Relaxed surfaces of YZr4O9 (P1)

Miller indices refer to the conventional cell with roughly a = 5.3 Å, b = 6.2 Å, c = 6.4 Å, alpha = 80.7°, beta = 68.9°, gamma = 67.6°. A slab's termination, or an adsorbate's site, needn't be the most stable one. Unless it was free, the lattice is the bulk crystal's, which may come from another functional.

A (1-10) slab (36 O, 4 Y and 16 Zr atoms, net moment 2 μB), relaxed in r2SCAN+rVV10 with the first 21 atoms held:
56
Lattice="6.2446 0 0 -2.8689 8.9659 0 0 0 27.1535" pbc="T T F"
O -0.184 0.969 11.625
O -1.34 7.141 11.827
Zr 3.87 1.5 11.912
O 4.269 3.737 12.076
O 1.968 2.587 12.182
Zr 2.187 4.632 12.265
O 0.221 5.102 12.695
O 2.319 6.991 12.931
Zr 0.21 7.24 13.222
O 2.861 0.367 13.41
Y 0.851 1.431 13.743
O 4.849 1.963 13.785
Zr -1.221 4.128 14.057
O 2.931 4.63 14.214
O -1.191 6.18 14.672
O 0.522 3.387 14.874
Zr 2.863 6.711 14.958
O 3.262 8.948 15.123
O 0.961 7.798 15.229
Zr 4.049 0.877 15.312
O 2.083 1.347 15.742
Y 5.956 0.087 7.693
O 3.802 0.371 7.71
Zr 3.914 2.61 8.17
O 1.946 3.18 8.239
O 4.098 4.544 8.725
O -0.484 1.942 8.861
Zr 2.069 5.156 8.895
O 0.185 6.301 9.086
O 2.42 7.585 9.091
Zr 0.336 8.273 9.309
O -1.655 8.856 9.419
O 3.242 1.664 9.949
Zr 1.163 2.044 10.136
O 0.966 4.116 10.406
Y -1.012 5.178 10.599
O 2.947 5.741 10.727
Zr 3.179 7.898 11.022
O 1.075 8.369 11.235
O 4.093 3.095 16.058
Zr 1.985 3.42 16.322
O 1.846 5.542 16.49
O 3.882 7.126 16.817
Y -0.138 6.615 16.954
Zr 0.682 0.35 17.152
O 4.804 0.852 17.232
O 0.539 2.49 17.551
O -0.362 8.656 17.855
Zr 4.807 3.087 18.067
O 2.797 3.914 18.213
O -1.181 5.11 18.238
Zr 2.997 5.952 18.223
O 1.289 6.786 18.827
O 3.312 8.463 18.937
Zr 1.384 8.944 18.968
O 4.35 1.879 19.588

A (10-1) slab (54 O, 6 Y and 24 Zr atoms, net moment 3.9 μB), relaxed in r2SCAN+rVV10 with the first 28 atoms held:
84
Lattice="6.1198 0 0 3.0141 8.9451 0 0 0 32.7671" pbc="T T F"
O 5.003 2.044 13.882
O 2.4 3.7 13.959
O 5.276 5.363 14.152
O 5.402 8.941 14.192
Zr 1.202 1.905 14.677
Zr 7.325 5.297 14.776
Y 3.999 7.259 14.889
O 7.837 7.294 14.856
Zr 4.299 0.364 15.012
Zr 4.322 3.574 15.177
O 0.264 0.389 15.721
O 6.476 3.53 15.676
O 2.948 1.949 15.765
O 3.156 5.297 15.769
O 6.99 5.675 16.998
O 4.387 7.332 17.075
O 4.249 0.05 17.268
O 4.375 3.628 17.308
Zr 3.189 5.537 17.793
Zr 3.192 8.929 17.892
Y 2.972 1.946 18.005
O 0.69 1.981 17.972
Zr 6.286 3.996 18.128
Zr 6.309 7.206 18.293
O 2.251 4.021 18.837
O 8.462 7.161 18.792
O 4.935 5.58 18.881
O 5.143 8.929 18.885
O 7.262 5.395 7.711
O 4.156 3.637 7.899
O 1.481 1.667 8.04
O 4.387 7.095 8.096
O 3.94 0.018 8.319
Zr 6.416 3.565 8.403
Y 0.098 0.021 8.613
Zr 6.348 6.92 8.666
Zr 3.324 1.996 8.838
Zr 3.458 5.314 8.945
O 5.423 2.041 9.542
O 2.134 3.697 9.536
O 8.329 6.973 9.524
O 5.462 5.19 9.604
O 0.429 0.037 10.799
O 6.103 7.379 10.788
O 3.262 1.689 10.985
O 3.402 5.332 11.079
Zr 8.36 7.216 11.548
Zr 5.362 1.654 11.648
Y 1.984 3.648 11.76
O 5.835 3.654 11.801
Zr 5.327 5.665 11.892
Zr 5.352 8.884 12.073
O 1.172 1.655 12.638
O 7.414 5.711 12.61
O 3.991 7.274 12.643
O 7.513 8.853 12.552
O 5.959 0.378 20.125
O 3.372 2.022 20.209
O 6.211 3.642 20.363
O 6.364 7.26 20.434
Zr 2.177 0.189 20.914
Zr 2.167 3.659 20.993
O 2.758 5.613 20.982
Y 4.985 5.518 21.14
Zr 8.289 7.619 21.212
Zr 5.229 1.887 21.438
O 1.329 1.836 21.926
O 4.25 7.623 21.96
O 3.878 0.281 22.067
O 4.079 3.591 22.148
O 1.526 4.139 22.966
O 5.362 5.612 23.327
O 8.126 7.252 23.317
O 5.383 1.89 23.6
Zr 1.242 2.348 24.026
Zr 4.184 7.264 24.11
O 1.656 0.289 24.186
Zr 4.421 3.847 24.194
Y 3.924 0.211 24.317
Zr 7.263 5.684 24.412
O 3.12 2.394 24.843
O 3.196 5.382 24.882
O 6.293 3.862 25.143
O 6.076 7.203 25.138
